Relaxed structures: Fm-3m Ag(100) on Cmcm ZrGe2(010)

9 cells of Ag(100) on 5 of ZrGe2(010), with [01-1] along [10-2]; the film is strained by −1.6% and −2.9% in the plane and +3.1% along its normal. The learned potential PET-MAD placed the film on the substrate, for up to three pairs of terminations. DFT then relaxed up to 6 Å on each side of the interface, with the rest of the substrate held and the rest of the film rigid, and the same atoms of each slab alone.

The interface (Ag54Ge40Zr20), relaxed in r2SCAN+rVV10:
114
Lattice="-7.5247 3.81 0 -3.7623 -7.62 0 0 0 40.32" pbc="T T F"
Ge -4.704 -5.716 7.168
Ge -8.466 -1.906 7.168
Ge -4.704 -1.906 7.168
Ge -0.941 -1.906 7.168
Ge -4.704 1.904 7.168
Zr -10.349 -3.811 7.845
Zr -6.587 -3.811 7.845
Zr -2.824 -3.811 7.845
Zr -6.587 -0.001 7.845
Zr -2.824 -0.001 7.845
Ge -6.582 -5.715 9.994
Ge -8.463 -3.81 10.008
Ge -4.701 -3.81 10.008
Ge -10.344 -1.905 9.994
Ge -6.582 -1.905 9.994
Ge -2.819 -1.905 9.994
Ge -8.463 0 10.008
Ge -4.701 0 10.008
Ge -0.939 0 10.008
Ge -6.582 1.905 9.994
Zr -4.703 -5.715 12.201
Zr -8.465 -1.905 12.201
Zr -4.703 -1.905 12.201
Zr -0.941 -1.905 12.201
Zr -4.703 1.905 12.201
Ge -10.346 -3.81 12.927
Ge -6.584 -3.81 12.927
Ge -2.822 -3.81 12.927
Ge -6.584 0 12.927
Ge -2.822 0 12.927
Ge -8.465 -3.81 14.674
Ge -4.703 -3.81 14.674
Ge -8.465 0 14.674
Ge -4.703 0 14.674
Ge -0.941 0 14.674
Zr -6.584 -5.715 15.4
Zr -2.822 -5.715 15.4
Zr -6.584 -1.905 15.4
Zr -2.822 -1.905 15.4
Zr -6.584 1.905 15.4
Ge -4.698 -5.72 17.588
Ge -10.345 -3.806 17.572
Ge -6.564 -3.82 17.569
Ge -2.821 -3.81 17.612
Ge -8.466 -1.892 17.585
Ge -4.7 -1.917 17.585
Ge -0.944 -1.899 17.589
Ge -6.601 0.011 17.569
Ge -2.821 -0.003 17.572
Ge -4.702 1.906 17.55
Zr -8.436 -3.803 19.699
Zr -4.728 -0.005 19.699
Zr -0.939 0.002 19.746
Zr -4.703 -3.841 19.798
Zr -8.461 0.031 19.798
Ge -6.606 -5.766 20.413
Ge -6.582 -1.904 20.383
Ge -6.558 1.96 20.412
Ge -10.267 -1.937 20.616
Ge -2.897 -1.871 20.614
Ag -4.564 -6.109 22.516
Ag -6.848 -4.356 22.542
Ag -9.739 -4.027 22.516
Ag -2.817 -3.809 22.543
Ag -5.068 -2.109 22.531
Ag -8.09 -1.7 22.535
Ag -1.073 -1.509 22.51
Ag -3.424 0.222 22.516
Ag -6.314 0.545 22.536
Ag -4.796 -4.199 24.639
Ag -9.967 -1.977 24.65
Ag -3.187 -1.822 24.646
Ag -8.36 0.4 24.638
Ag -4.708 1.91 24.561
Ag -2.113 0.78 24.841
Ag -7.301 3.052 24.839
Ag -7.362 -3.07 24.859
Ag -5.797 -0.737 24.855
Ag -2.819 -3.803 26.793
Ag -4.096 -6.306 26.907
Ag -6.617 -5.013 26.861
Ag -9.157 -3.829 26.865
Ag -5.295 -2.525 26.914
Ag -7.869 -1.274 26.912
Ag -1.545 -1.301 26.908
Ag -4.01 0.03 26.865
Ag -6.549 1.215 26.857
Ag -4.702 -4.439 28.99
Ag -7.21 -3.169 28.99
Ag -9.718 -1.899 28.99
Ag -3.447 -1.899 28.99
Ag -5.956 -0.629 28.99
Ag -8.464 0.641 28.99
Ag -2.193 0.641 28.99
Ag -4.702 1.911 28.99
Ag -7.21 3.181 28.99
Ag -4.079 -6.346 31.099
Ag -6.587 -5.076 31.099
Ag -9.096 -3.806 31.099
Ag -2.825 -3.806 31.099
Ag -5.333 -2.536 31.099
Ag -7.842 -1.266 31.099
Ag -1.571 -1.266 31.099
Ag -4.079 0.004 31.099
Ag -6.587 1.274 31.099
Ag -4.707 -4.44 33.174
Ag -7.215 -3.17 33.174
Ag -9.723 -1.9 33.174
Ag -3.453 -1.9 33.174
Ag -5.961 -0.63 33.174
Ag -8.469 0.64 33.174
Ag -2.198 0.64 33.174
Ag -4.707 1.91 33.174
Ag -7.215 3.18 33.174

The strained slab of Fm-3m Ag(100) alone (Ag54), relaxed in r2SCAN+rVV10:
54
Lattice="-7.5247 3.81 0 -3.7623 -7.62 0 0 0 24" pbc="T T F"
Ag -4.076 -6.346 6.813
Ag -6.584 -5.075 6.813
Ag -9.092 -3.805 6.813
Ag -2.822 -3.805 6.813
Ag -5.33 -2.535 6.813
Ag -7.838 -1.266 6.813
Ag -1.568 -1.266 6.813
Ag -4.076 0.005 6.813
Ag -6.584 1.275 6.813
Ag -4.703 -4.441 8.856
Ag -7.211 -3.171 8.856
Ag -9.719 -1.901 8.856
Ag -3.449 -1.901 8.856
Ag -5.957 -0.631 8.856
Ag -8.465 0.639 8.856
Ag -2.195 0.639 8.856
Ag -4.703 1.909 8.856
Ag -7.211 3.179 8.856
Ag -4.075 -6.346 10.941
Ag -6.583 -5.076 10.941
Ag -9.091 -3.806 10.941
Ag -2.821 -3.806 10.941
Ag -5.329 -2.536 10.941
Ag -7.837 -1.266 10.941
Ag -1.567 -1.266 10.941
Ag -4.075 0.004 10.941
Ag -6.583 1.274 10.941
Ag -4.701 -4.441 13.052
Ag -7.21 -3.171 13.052
Ag -9.718 -1.901 13.052
Ag -3.447 -1.901 13.052
Ag -5.955 -0.631 13.052
Ag -8.464 0.639 13.052
Ag -2.193 0.639 13.052
Ag -4.701 1.909 13.052
Ag -7.21 3.179 13.052
Ag -4.079 -6.348 15.161
Ag -6.587 -5.078 15.161
Ag -9.095 -3.808 15.161
Ag -2.825 -3.808 15.161
Ag -5.333 -2.538 15.161
Ag -7.841 -1.268 15.161
Ag -1.571 -1.268 15.161
Ag -4.079 0.002 15.161
Ag -6.587 1.272 15.161
Ag -4.707 -4.441 17.236
Ag -7.215 -3.171 17.236
Ag -9.723 -1.901 17.236
Ag -3.452 -1.901 17.236
Ag -5.961 -0.631 17.236
Ag -8.469 0.639 17.236
Ag -2.198 0.639 17.236
Ag -4.707 1.909 17.236
Ag -7.215 3.179 17.236

The interface (Ag54Ge40Zr20), relaxed in r2SCAN+rVV10:
114
Lattice="-7.5247 3.81 0 -3.7623 -7.62 0 0 0 40.32" pbc="T T F"
Ge -6.585 -5.717 7.255
Ge -2.823 -5.717 7.255
Ge -8.463 -3.806 7.279
Ge -4.7 -3.806 7.279
Ge -6.586 -1.907 7.255
Ge -2.823 -1.907 7.255
Ge -8.463 0.004 7.279
Ge -4.7 0.004 7.279
Ge -0.938 0.004 7.279
Ge -6.585 1.903 7.255
Zr -4.705 -5.72 9.567
Zr -8.467 -1.909 9.567
Zr -4.705 -1.909 9.567
Zr -0.943 -1.91 9.567
Zr -4.705 1.9 9.567
Ge -10.348 -3.815 10.056
Ge -6.586 -3.815 10.056
Ge -2.823 -3.815 10.056
Ge -6.586 -0.005 10.056
Ge -2.823 -0.005 10.056
Ge -8.465 -3.81 11.908
Ge -4.703 -3.81 11.908
Ge -8.465 0 11.908
Ge -4.703 0 11.908
Ge -0.941 0 11.908
Zr -6.584 -5.715 12.634
Zr -2.822 -5.715 12.634
Zr -6.584 -1.905 12.634
Zr -2.822 -1.905 12.634
Zr -6.584 1.905 12.634
Ge -4.703 -5.715 14.822
Ge -10.346 -3.81 14.812
Ge -6.584 -3.81 14.812
Ge -2.822 -3.81 14.812
Ge -8.465 -1.905 14.822
Ge -4.703 -1.905 14.822
Ge -0.941 -1.905 14.822
Ge -6.584 0 14.812
Ge -2.822 0 14.812
Ge -4.703 1.905 14.822
Zr -8.465 -3.825 16.976
Zr -4.704 -3.798 16.976
Zr -8.486 -0.002 16.965
Zr -4.703 -0.001 16.975
Zr -0.919 0 16.965
Ge -2.821 -1.908 17.689
Ge -6.586 1.905 17.689
Ge -6.491 -5.722 17.849
Ge -6.677 -1.902 17.848
Ge -10.346 -1.907 17.955
Ge -4.71 -1.928 19.506
Ge -0.941 -1.907 19.505
Ge -4.697 1.923 19.504
Zr -6.609 0.024 19.939
Zr -2.801 -0.03 19.941
Zr -2.858 -3.873 20.026
Zr -10.308 -3.754 20.025
Zr -6.584 -3.812 20.002
Ge -4.765 -5.776 20.569
Ge -8.403 -1.852 20.578
Ag -3.635 -1.732 22.307
Ag -5.731 1.684 22.308
Ag -0.625 -0.565 22.439
Ag -8.743 0.514 22.435
Ag -5.19 -4.099 22.629
Ag -7.982 -3.548 22.627
Ag -10.348 -1.918 22.581
Ag -6.401 -1.159 22.561
Ag -2.963 1.101 22.582
Ag -4.697 -0.023 24.533
Ag -9.872 -3.905 24.603
Ag -3.285 -3.74 24.598
Ag -8.43 -1.403 24.643
Ag -7.229 1.176 24.649
Ag -4.723 -6.243 24.65
Ag -2.156 -1.206 24.651
Ag -7.28 -5.047 24.801
Ag -5.884 -2.608 24.807
Ag -10.34 -1.917 26.726
Ag -5.293 -4.457 26.804
Ag -7.869 -3.197 26.802
Ag -4.019 -1.903 26.758
Ag -6.558 -0.67 26.755
Ag -0.336 -0.638 26.76
Ag -9.056 0.61 26.756
Ag -2.838 0.637 26.754
Ag -5.376 1.869 26.759
Ag -4.698 -6.366 28.864
Ag -7.206 -5.096 28.864
Ag -9.714 -3.826 28.864
Ag -3.444 -3.826 28.864
Ag -5.952 -2.556 28.864
Ag -8.46 -1.286 28.864
Ag -2.19 -1.286 28.864
Ag -4.698 -0.016 28.864
Ag -7.206 1.254 28.864
Ag -5.33 -4.463 30.974
Ag -7.838 -3.193 30.974
Ag -10.346 -1.923 30.974
Ag -4.075 -1.923 30.974
Ag -6.584 -0.653 30.974
Ag -9.092 0.617 30.974
Ag -2.821 0.617 30.974
Ag -5.33 1.887 30.974
Ag -7.838 3.157 30.974
Ag -4.703 -6.366 33.049
Ag -7.211 -5.096 33.049
Ag -9.719 -3.826 33.049
Ag -3.449 -3.826 33.049
Ag -5.957 -2.556 33.049
Ag -8.465 -1.286 33.049
Ag -2.195 -1.286 33.049
Ag -4.703 -0.016 33.049
Ag -7.211 1.254 33.049

The interface (Ag54Ge40Zr20), relaxed in r2SCAN+rVV10:
114
Lattice="-7.5247 3.81 0 -3.7623 -7.62 0 0 0 40.32" pbc="T T F"
Ge -6.584 -5.718 7.394
Ge -10.346 -1.908 7.394
Ge -6.584 -1.908 7.394
Ge -2.821 -1.908 7.394
Ge -6.584 1.902 7.394
Zr -8.467 -3.812 7.49
Zr -4.705 -3.812 7.49
Zr -8.467 -0.002 7.49
Zr -4.705 -0.002 7.49
Zr -0.943 -0.002 7.49
Ge -4.705 -5.717 9.516
Ge -8.467 -1.907 9.516
Ge -4.705 -1.907 9.516
Ge -0.942 -1.907 9.516
Ge -4.705 1.903 9.516
Zr -10.347 -3.813 10.319
Zr -6.585 -3.813 10.319
Zr -2.822 -3.813 10.319
Zr -6.584 -0.003 10.319
Zr -2.822 -0.003 10.319
Ge -6.584 -5.715 12.471
Ge -2.822 -5.715 12.471
Ge -8.465 -3.81 12.481
Ge -4.703 -3.81 12.481
Ge -6.584 -1.905 12.471
Ge -2.822 -1.905 12.471
Ge -8.465 0 12.481
Ge -4.703 0 12.481
Ge -0.941 0 12.481
Ge -6.584 1.905 12.471
Zr -4.703 -5.715 14.66
Zr -8.465 -1.905 14.66
Zr -4.703 -1.905 14.66
Zr -0.941 -1.905 14.66
Zr -4.703 1.905 14.66
Ge -10.346 -3.81 15.385
Ge -6.584 -3.81 15.385
Ge -2.822 -3.81 15.385
Ge -6.584 0 15.385
Ge -2.822 0 15.385
Ge -8.47 -3.8 17.142
Ge -4.698 -0.007 17.142
Ge -0.938 0.001 17.147
Ge -4.696 -3.801 17.155
Ge -8.47 -0.004 17.162
Zr -6.586 -5.705 17.817
Zr -6.585 -1.907 17.847
Zr -6.576 1.897 17.821
Zr -2.832 -5.715 17.86
Zr -2.809 -1.895 17.861
Ge -4.722 -5.782 20.029
Ge -10.307 -3.811 20.05
Ge -6.554 -3.827 20.02
Ge -0.92 -1.843 20.043
Ge -6.588 0.02 20.03
Ge -2.871 0.01 20.03
Ge -4.701 1.919 19.972
Ge -2.835 -3.811 20.132
Ge -8.447 -1.931 20.079
Ge -4.718 -1.879 20.081
Ag -8.432 0.41 22.295
Ag -4.699 -4.511 22.368
Ag -7.239 -3.298 22.482
Ag -9.758 -2.087 22.459
Ag -3.366 -2.022 22.455
Ag -5.878 -0.785 22.458
Ag -2.157 0.553 22.478
Ag -4.686 1.774 22.54
Ag -7.23 2.982 22.462
Ag -2.797 -3.95 24.524
Ag -7.827 -1.418 24.54
Ag -1.533 -1.425 24.546
Ag -6.58 1.096 24.546
Ag -4.074 -6.477 24.554
Ag -6.557 -5.185 24.564
Ag -9.106 -3.958 24.585
Ag -5.299 -2.665 24.55
Ag -4.029 -0.132 24.581
Ag -4.68 -4.572 26.674
Ag -7.194 -3.307 26.676
Ag -9.709 -2.042 26.678
Ag -3.419 -2.045 26.678
Ag -5.936 -0.778 26.675
Ag -8.448 0.485 26.671
Ag -2.171 0.504 26.678
Ag -4.686 1.766 26.674
Ag -7.2 3.026 26.678
Ag -4.056 -6.489 28.776
Ag -6.565 -5.219 28.776
Ag -9.073 -3.949 28.776
Ag -2.802 -3.949 28.776
Ag -5.31 -2.679 28.776
Ag -7.819 -1.409 28.776
Ag -1.548 -1.409 28.776
Ag -4.056 -0.139 28.776
Ag -6.565 1.131 28.776
Ag -4.688 -4.586 30.886
Ag -7.196 -3.316 30.886
Ag -9.704 -2.046 30.886
Ag -3.434 -2.046 30.886
Ag -5.942 -0.776 30.886
Ag -8.45 0.494 30.886
Ag -2.18 0.494 30.886
Ag -4.688 1.764 30.886
Ag -7.196 3.034 30.886
Ag -4.061 -6.489 32.961
Ag -6.57 -5.22 32.961
Ag -9.078 -3.949 32.961
Ag -2.807 -3.949 32.961
Ag -5.316 -2.679 32.961
Ag -7.824 -1.409 32.961
Ag -1.553 -1.409 32.961
Ag -4.061 -0.14 32.961
Ag -6.57 1.131 32.961
